Relaxed structures: Fm-3m Pt(100) on I-42m Cu2CdSiTe4(001)

5 cells of Pt(100) on 1 of Cu2CdSiTe4(001), with [031] along [100]; the film is strained by −1.7% and −1.7% in the plane and +2.6% along its normal. The learned potential PET-MAD placed the film on the substrate, for up to three pairs of terminations. DFT then relaxed up to 6 Å on each side of the interface, with the rest of the substrate held and the rest of the film rigid, and the same atoms of each slab alone.

The interface (Cd4Cu8Pt30Si4Te16), relaxed in r2SCAN+rVV10:
62
Lattice="6.1193 0 0 0 6.1193 0 0 0 46.08" pbc="T T F"
Cu 3.054 0.032 6.681
Te 4.938 1.543 6.688
Te 1.202 4.6 6.685
Cd 3.054 3.055 8.225
Si 6.117 0.001 8.32
Te 1.423 1.406 9.894
Te 4.691 4.713 9.889
Cu 3.06 0 11.242
Cu 0 3.06 11.242
Te 4.465 1.655 12.598
Te 1.655 4.465 12.598
Cd 0 0 14.189
Si 3.06 3.06 14.189
Te 1.655 1.655 15.78
Te 4.465 4.465 15.78
Cu 3.06 0 17.136
Cu 0 3.06 17.136
Te 4.714 1.405 18.492
Te 1.405 4.714 18.492
Si 0 0 20.083
Cd 3.06 3.06 20.083
Te 1.405 1.405 21.674
Te 4.714 4.714 21.674
Cu 3.06 0 23.03
Cu 0 3.06 23.03
Te 4.502 1.55 24.385
Te 1.676 4.514 24.378
Si 3.266 3.189 25.95
Cd 0.032 5.734 26.352
Te 0.959 2.335 27.109
Cu 4.707 3.787 27.588
Te 3.429 0.177 27.688
Pt 5.404 5.752 29.244
Pt 1.587 0.897 29.34
Pt 4.1 2.085 29.423
Pt 0.414 3.372 29.413
Pt 2.861 4.481 29.458
Pt 3.471 0.258 31.449
Pt 5.929 1.461 31.423
Pt 2.24 2.726 31.447
Pt 4.714 3.907 31.43
Pt 1 5.182 31.409
Pt 1.626 0.87 33.436
Pt 4.079 2.09 33.438
Pt 0.408 3.321 33.432
Pt 2.858 4.547 33.429
Pt 5.306 5.763 33.433
Pt 3.466 0.257 35.428
Pt 5.913 1.481 35.428
Pt 2.242 2.705 35.428
Pt 4.69 3.929 35.428
Pt 1.018 5.152 35.428
Pt 1.629 0.868 37.439
Pt 4.077 2.091 37.439
Pt 0.405 3.315 37.439
Pt 2.853 4.539 37.439
Pt 5.301 5.763 37.439
Pt 3.463 0.256 39.399
Pt 5.911 1.48 39.399
Pt 2.239 2.704 39.399
Pt 4.687 3.928 39.399
Pt 1.015 5.152 39.399

The strained slab of Fm-3m Pt(100) alone (Pt30), relaxed in r2SCAN+rVV10:
30
Lattice="6.1193 0 0 0 6.1193 0 0 0 23.04" pbc="T T F"
Pt 1.617 0.885 6.563
Pt 4.064 2.109 6.563
Pt 0.392 3.333 6.563
Pt 2.84 4.557 6.563
Pt 5.288 5.781 6.563
Pt 3.453 0.273 8.518
Pt 5.901 1.497 8.518
Pt 2.229 2.721 8.518
Pt 4.676 3.945 8.518
Pt 1.005 5.168 8.518
Pt 1.618 0.885 10.514
Pt 4.065 2.108 10.514
Pt 0.394 3.332 10.514
Pt 2.842 4.556 10.514
Pt 5.289 5.78 10.514
Pt 3.454 0.272 12.521
Pt 5.902 1.496 12.521
Pt 2.231 2.72 12.521
Pt 4.678 3.944 12.521
Pt 1.007 5.168 12.521
Pt 1.618 0.883 14.532
Pt 4.066 2.107 14.532
Pt 0.394 3.331 14.532
Pt 2.842 4.554 14.532
Pt 5.289 5.778 14.532
Pt 3.452 0.272 16.492
Pt 5.899 1.495 16.492
Pt 2.228 2.719 16.492
Pt 4.676 3.943 16.492
Pt 1.004 5.167 16.492
